Relaxed structures: Pnma IrSi(011) on Pm-3m Rb3AuO(100)

3 cells of IrSi(011) on 4 of Rb3AuO(100), with [100] along [001]; the film is strained by +3.5% and −1.2% in the plane and −0.3% along its normal. The learned potential PET-MAD placed the film on the substrate, for up to three pairs of terminations. DFT then relaxed up to 6 Å on each side of the interface, with the rest of the substrate held and the rest of the film rigid, and the same atoms of each slab alone.

The interface (20 Au, 48 Ir, 20 O, 60 Rb and 48 Si atoms), relaxed in r2SCAN+rVV10:
196
Lattice="0 5.4624 0 -21.8494 0 0 0 0 53.76" pbc="T T F"
Rb -14.315 0.001 7.216
Rb -3.391 0.001 7.216
O -13.563 2.723 7.538
O -2.638 2.723 7.538
Rb -11.136 2.739 7.709
Rb -0.211 2.739 7.709
Au -21.633 0.009 10.069
Au -10.708 0.009 10.069
Rb -18.874 2.737 10.128
Rb -14.333 2.73 10.062
Rb -7.949 2.737 10.128
Rb -3.408 2.73 10.062
Au -16.535 0.006 10.473
Au -5.611 0.006 10.473
Rb -10.941 2.733 12.583
Rb -0.016 2.733 12.583
Rb -13.528 0.003 12.668
Rb -2.603 0.003 12.668
O -19.099 2.737 12.681
O -13.661 2.735 12.744
O -8.174 2.737 12.681
O -2.736 2.735 12.744
Rb -19.187 0.005 12.865
Rb -8.262 0.005 12.865
Rb -16.374 2.731 13.047
Rb -5.45 2.731 13.047
Au -16.387 0 15.486
Au -10.925 0 15.486
Au -5.462 0 15.486
Au 0 0 15.486
Rb -19.118 2.731 15.486
Rb -13.656 2.731 15.486
Rb -8.194 2.731 15.486
Rb -2.731 2.731 15.486
Rb -19.118 0 18.217
Rb -13.656 0 18.217
Rb -8.194 0 18.217
Rb -2.731 0 18.217
O -19.118 2.731 18.217
Rb -16.387 2.731 18.217
O -13.656 2.731 18.217
Rb -10.925 2.731 18.217
O -8.194 2.731 18.217
Rb -5.462 2.731 18.217
O -2.731 2.731 18.217
Rb 0 2.731 18.217
Au -16.387 0 20.948
Au -10.925 0 20.948
Au -5.462 0 20.948
Au 0 0 20.948
Rb -19.118 2.731 20.948
Rb -13.656 2.731 20.948
Rb -8.194 2.731 20.948
Rb -2.731 2.731 20.948
Rb -19.118 0 23.679
Rb -13.656 0 23.679
Rb -8.194 0 23.679
Rb -2.731 0 23.679
O -19.118 2.731 23.679
Rb -16.387 2.731 23.679
O -13.656 2.731 23.679
Rb -10.925 2.731 23.679
O -8.194 2.731 23.679
Rb -5.462 2.731 23.679
O -2.731 2.731 23.679
Rb 0 2.731 23.679
Au -16.387 0 26.411
Au -10.925 0 26.411
Au -5.462 0 26.411
Au 0 0 26.411
Rb -19.118 2.731 26.411
Rb -13.656 2.731 26.411
Rb -8.194 2.731 26.411
Rb -2.731 2.731 26.411
Rb -13.647 0.001 29.019
Rb -8.208 0.033 29.035
Rb -21.828 2.711 29.044
Rb -16.373 2.692 29.019
Rb -10.905 2.751 29.033
Rb -5.45 2.787 29.041
Rb -19.139 5.405 29.043
Rb -2.732 5.452 29.02
O -19.099 2.669 29.18
O -13.635 2.733 29.235
O -2.711 2.717 29.239
O -8.177 2.767 29.174
Au -16.385 5.383 31.247
Au -10.954 0.026 31.293
Au -5.476 0.098 31.272
Au -0.037 5.431 31.299
Rb -19.062 2.569 31.868
Rb -2.619 2.669 31.871
Rb -13.55 2.755 31.867
Rb -8.173 2.784 31.863
Rb -9.597 0.18 34.374
Rb -20.547 5.1 34.373
Rb -16.676 0.375 34.486
Rb -5.734 4.862 34.479
O -19.176 2.117 34.721
O -8.255 3.141 34.721
Si -19.278 2.31 36.324
Si -8.352 2.946 36.325
Si -12.001 2.288 36.642
Si -1.078 2.962 36.641
Si -4.778 2.283 36.716
Si -15.703 2.967 36.715
Ir -14.07 1.226 37.206
Ir -3.146 4.024 37.208
Ir -21.377 1.223 37.265
Ir -6.851 1.232 37.305
Ir -17.776 4.018 37.307
Ir -10.452 4.028 37.264
Ir -2.67 1.312 37.408
Ir -13.595 3.938 37.403
Ir -9.941 1.336 37.468
Ir -20.866 3.915 37.466
Ir -17.222 1.314 37.576
Ir -6.298 3.936 37.574
Si -12.021 0.203 38.037
Si -19.335 0.259 38.003
Si -8.411 4.992 38.004
Si -1.096 5.046 38.038
Si -4.738 0.197 38.076
Si -15.661 5.053 38.077
Si -13.542 2.286 39.241
Si -2.615 2.964 39.242
Si -20.805 2.276 39.259
Si -6.249 2.277 39.312
Si -17.173 2.973 39.313
Si -9.879 2.975 39.259
Ir -15.608 1.242 40.04
Ir -8.343 1.238 40.016
Ir -1.06 1.245 40.016
Ir -19.266 4.013 40.014
Ir -11.984 4.004 40.012
Ir -4.681 4.007 40.036
Ir -18.768 1.271 40.225
Ir -11.489 1.27 40.205
Ir -4.195 1.267 40.227
Ir -15.121 3.982 40.227
Ir -7.844 3.979 40.225
Ir -0.565 3.979 40.205
Si -20.853 0.239 40.965
Si -13.553 0.246 40.97
Si -6.278 0.241 40.975
Si -17.202 5.008 40.979
Si -9.928 5.011 40.968
Si -2.627 5.003 40.973
Si -14.965 2.257 42.045
Si -7.682 2.257 42.045
Si -0.399 2.257 42.045
Si -18.607 2.991 42.043
Si -11.324 2.991 42.043
Si -4.041 2.991 42.043
Ir -17.028 1.283 42.843
Ir -9.745 1.283 42.843
Ir -2.462 1.283 42.843
Ir -20.67 3.969 42.833
Ir -13.387 3.969 42.833
Ir -6.104 3.969 42.833
Ir -20.227 1.247 43.048
Ir -12.944 1.247 43.048
Ir -5.66 1.247 43.048
Ir -16.584 4.002 43.053
Ir -9.301 4.002 43.053
Ir -2.018 4.002 43.053
Si -14.992 0.22 43.821
Si -7.709 0.22 43.821
Si -0.426 0.22 43.821
Si -18.636 5.032 43.812
Si -11.352 5.032 43.812
Si -4.069 5.032 43.812
Si -16.539 2.312 44.987
Si -9.256 2.312 44.987
Si -1.973 2.312 44.987
Si -20.185 2.941 44.983
Si -12.902 2.941 44.983
Si -5.619 2.941 44.983
Ir -18.643 1.198 45.633
Ir -11.36 1.198 45.633
Ir -4.077 1.198 45.633
Ir -15.003 4.055 45.642
Ir -7.72 4.055 45.642
Ir -0.436 4.055 45.642
Ir -21.744 1.286 45.846
Ir -14.46 1.286 45.846
Ir -7.177 1.286 45.846
Ir -18.105 3.967 45.834
Ir -10.821 3.967 45.834
Ir -3.538 3.967 45.834
Si -16.555 0.269 46.435
Si -9.272 0.269 46.435
Si -1.988 0.269 46.435
Si -20.192 4.986 46.435
Si -12.908 4.986 46.435
Si -5.625 4.986 46.435

The strained slab of Pnma IrSi(011) alone (48 Ir and 48 Si atoms), relaxed in r2SCAN+rVV10:
96
Lattice="0 5.4624 0 -21.8494 0 0 0 0 23.04" pbc="T T F"
Si -19.307 2.276 6.662
Si -12.024 2.276 6.662
Si -4.741 2.276 6.662
Si -15.666 2.969 6.661
Si -8.383 2.969 6.661
Si -1.1 2.969 6.661
Ir -21.375 1.22 7.2
Ir -14.092 1.22 7.2
Ir -6.809 1.22 7.2
Ir -17.734 4.024 7.203
Ir -10.45 4.024 7.203
Ir -3.167 4.024 7.203
Ir -17.231 1.314 7.398
Ir -9.947 1.314 7.398
Ir -2.664 1.314 7.398
Ir -20.873 3.93 7.394
Ir -13.59 3.93 7.394
Ir -6.306 3.93 7.394
Si -19.323 0.198 8.06
Si -12.04 0.198 8.06
Si -4.757 0.198 8.06
Si -15.681 5.046 8.062
Si -8.397 5.046 8.062
Si -1.114 5.046 8.062
Si -20.954 2.28 9.245
Si -13.671 2.28 9.245
Si -6.388 2.28 9.245
Si -17.311 2.964 9.247
Si -10.028 2.964 9.247
Si -2.745 2.964 9.247
Ir -15.754 1.251 10.025
Ir -8.47 1.251 10.025
Ir -1.187 1.251 10.025
Ir -19.394 3.994 10.021
Ir -12.111 3.994 10.021
Ir -4.828 3.994 10.021
Ir -18.908 1.26 10.242
Ir -11.625 1.26 10.243
Ir -4.342 1.26 10.242
Ir -15.268 3.985 10.243
Ir -7.985 3.985 10.243
Ir -0.702 3.985 10.243
Si -20.989 0.247 10.981
Si -13.706 0.247 10.981
Si -6.423 0.247 10.981
Si -17.347 4.997 10.985
Si -10.064 4.997 10.985
Si -2.78 4.997 10.985
Si -15.182 2.255 12.077
Si -7.899 2.255 12.077
Si -0.616 2.255 12.077
Si -18.824 2.989 12.074
Si -11.541 2.989 12.074
Si -4.258 2.989 12.074
Ir -17.245 1.28 12.874
Ir -9.962 1.28 12.874
Ir -2.679 1.28 12.874
Ir -20.887 3.966 12.864
Ir -13.604 3.966 12.864
Ir -6.321 3.966 12.864
Ir -20.444 1.244 13.079
Ir -13.161 1.244 13.079
Ir -5.877 1.244 13.079
Ir -16.801 4 13.084
Ir -9.518 4 13.084
Ir -2.235 4 13.084
Si -18.853 5.029 13.843
Si -11.569 5.029 13.843
Si -4.286 5.029 13.843
Si -15.21 0.217 13.852
Si -7.927 0.217 13.852
Si -0.643 0.217 13.852
Si -16.756 2.309 15.018
Si -9.473 2.309 15.018
Si -2.19 2.309 15.018
Si -20.402 2.938 15.014
Si -13.119 2.938 15.014
Si -5.836 2.938 15.014
Ir -18.861 1.195 15.665
Ir -11.577 1.195 15.665
Ir -4.294 1.195 15.665
Ir -15.22 4.052 15.673
Ir -7.937 4.052 15.673
Ir -0.653 4.052 15.673
Ir -14.678 1.283 15.877
Ir -7.394 1.283 15.877
Ir -0.111 1.283 15.877
Ir -18.322 3.964 15.866
Ir -11.038 3.964 15.866
Ir -3.755 3.964 15.866
Si -16.772 0.266 16.466
Si -9.489 0.266 16.466
Si -2.205 0.266 16.466
Si -20.409 4.983 16.466
Si -13.126 4.983 16.466
Si -5.842 4.983 16.466

The interface (20 Au, 48 Ir, 20 O, 60 Rb and 48 Si atoms), relaxed in r2SCAN+rVV10:
196
Lattice="0 5.4624 0 -21.8494 0 0 0 0 53.76" pbc="T T F"
Rb -13.654 2.735 7.289
Rb -2.729 2.735 7.289
Au -11.545 0.004 7.471
Au -0.621 0.004 7.471
Rb -19.211 0.006 9.184
Rb -8.287 0.006 9.184
Rb -21.797 2.735 9.748
Rb -10.872 2.735 9.748
O -13.883 2.733 9.827
O -2.958 2.733 9.827
O -19.108 2.733 9.945
O -8.184 2.733 9.945
Rb -13.61 0.002 10.226
Rb -2.685 0.002 10.226
Rb -16.511 2.727 10.544
Rb -5.586 2.727 10.544
Rb -19.37 2.731 12.633
Rb -8.446 2.731 12.633
Au -11.017 0.003 12.665
Au -0.092 0.003 12.665
Rb -13.557 2.733 12.696
Rb -2.633 2.733 12.696
Au -16.317 0.002 12.819
Au -5.392 0.002 12.819
Rb -19.118 0 15.383
Rb -13.656 0 15.383
Rb -8.194 0 15.383
Rb -2.731 0 15.383
O -19.118 2.731 15.383
Rb -16.387 2.731 15.383
O -13.656 2.731 15.383
Rb -10.925 2.731 15.383
O -8.194 2.731 15.383
Rb -5.462 2.731 15.383
O -2.731 2.731 15.383
Rb 0 2.731 15.383
Au -16.387 0 18.114
Au -10.925 0 18.114
Au -5.462 0 18.114
Au 0 0 18.114
Rb -19.118 2.731 18.114
Rb -13.656 2.731 18.114
Rb -8.194 2.731 18.114
Rb -2.731 2.731 18.114
Rb -19.118 0 20.845
Rb -13.656 0 20.845
Rb -8.194 0 20.845
Rb -2.731 0 20.845
O -19.118 2.731 20.845
Rb -16.387 2.731 20.845
O -13.656 2.731 20.845
Rb -10.925 2.731 20.845
O -8.194 2.731 20.845
Rb -5.462 2.731 20.845
O -2.731 2.731 20.845
Rb 0 2.731 20.845
Au -16.387 0 23.577
Au -10.925 0 23.577
Au -5.462 0 23.577
Au 0 0 23.577
Rb -19.118 2.731 23.577
Rb -13.656 2.731 23.577
Rb -8.194 2.731 23.577
Rb -2.731 2.731 23.577
Rb -19.118 0 26.308
Rb -13.656 0 26.308
Rb -8.194 0 26.308
Rb -2.731 0 26.308
O -19.118 2.731 26.308
Rb -16.387 2.731 26.308
O -13.656 2.731 26.308
Rb -10.925 2.731 26.308
O -8.194 2.731 26.308
Rb -5.462 2.731 26.308
O -2.731 2.731 26.308
Rb 0 2.731 26.308
Au -16.45 0.002 28.805
Au -5.527 0.003 28.804
Au -21.713 0.014 28.854
Au -10.79 5.458 28.859
Rb -18.924 2.723 28.998
Rb -8.009 2.752 28.999
Rb -13.945 2.734 29.149
Rb -3.026 2.73 29.147
Rb -11.038 2.711 31.312
Rb -0.113 2.768 31.297
Rb -8.019 0.026 31.393
Rb -18.949 5.452 31.391
O -19.218 2.734 31.702
O -8.29 2.744 31.704
O -13.628 2.71 31.804
O -2.701 2.769 31.8
Rb -16.236 2.66 32.32
Rb -5.308 2.828 32.32
Rb -2.721 0.04 32.962
Rb -13.651 5.446 32.963
Au -6.04 0.138 34.281
Rb -19.482 2.55 34.33
Rb -8.552 2.932 34.331
Au -16.969 5.352 34.28
Si -16.207 0.361 36.47
Si -5.284 5.117 36.47
Si -1.634 0.374 36.577
Si -12.559 5.105 36.576
Si -8.889 0.323 36.656
Si -19.813 5.156 36.657
Ir -21.419 1.425 37.148
Ir -14.132 1.404 37.112
Ir -10.495 4.054 37.146
Ir -3.209 4.075 37.111
Ir -6.822 1.405 37.206
Ir -17.747 4.074 37.205
Ir -10.989 1.307 37.31
Ir -3.711 1.317 37.332
Ir -14.635 4.162 37.333
Ir -0.065 4.172 37.312
Ir -18.263 1.33 37.436
Ir -7.339 4.149 37.437
Si -16.159 2.409 37.969
Si -8.911 2.421 38.021
Si -1.63 2.445 37.976
Si -12.554 3.034 37.975
Si -19.834 3.059 38.02
Si -5.234 3.07 37.969
Si -0.068 0.346 39.176
Si -14.63 0.352 39.153
Si -7.353 0.35 39.222
Si -18.277 5.129 39.221
Si -10.991 5.134 39.175
Si -3.704 5.128 39.152
Ir -19.848 1.389 39.948
Ir -12.553 1.38 39.927
Ir -5.261 1.384 39.933
Ir -16.185 4.095 39.936
Ir -1.627 4.099 39.93
Ir -8.921 4.09 39.951
Ir -2.113 1.369 40.145
Ir -13.038 4.109 40.146
Ir -16.669 1.369 40.161
Ir -9.403 1.363 40.178
Ir -20.329 4.116 40.178
Ir -5.745 4.11 40.161
Si -14.596 2.391 40.9
Si -7.316 2.393 40.909
Si -0.045 2.387 40.906
Si -18.24 3.086 40.906
Si -10.969 3.092 40.903
Si -3.671 3.088 40.898
Si -20.46 0.375 41.979
Si -13.177 0.375 41.979
Si -5.894 0.375 41.979
Si -16.819 5.103 41.981
Si -9.536 5.103 41.981
Si -2.252 5.103 41.981
Ir -18.397 1.352 42.769
Ir -11.114 1.352 42.769
Ir -3.831 1.352 42.769
Ir -14.756 4.129 42.779
Ir -7.473 4.129 42.779
Ir -0.19 4.129 42.779
Ir -15.2 1.386 42.989
Ir -7.917 1.386 42.989
Ir -0.634 1.386 42.989
Ir -18.841 4.092 42.984
Ir -11.557 4.092 42.984
Ir -4.274 4.092 42.984
Si -20.432 2.415 43.748
Si -13.149 2.415 43.748
Si -5.865 2.415 43.748
Si -16.792 3.066 43.757
Si -9.508 3.066 43.757
Si -2.225 3.066 43.757
Si -18.882 0.325 44.919
Si -11.599 0.325 44.919
Si -4.316 0.325 44.919
Si -15.245 5.157 44.923
Si -7.962 5.157 44.923
Si -0.679 5.157 44.923
Ir -16.781 1.438 45.578
Ir -9.498 1.438 45.578
Ir -2.215 1.438 45.578
Ir -20.424 4.044 45.569
Ir -13.141 4.044 45.569
Ir -5.857 4.044 45.569
Ir -20.963 1.35 45.77
Ir -13.68 1.35 45.77
Ir -6.396 1.35 45.77
Ir -17.324 4.131 45.782
Ir -10.04 4.131 45.782
Ir -2.757 4.131 45.782
Si -18.876 2.369 46.371
Si -11.592 2.369 46.371
Si -4.309 2.369 46.371
Si -15.229 3.114 46.371
Si -7.946 3.114 46.371
Si -0.663 3.114 46.371
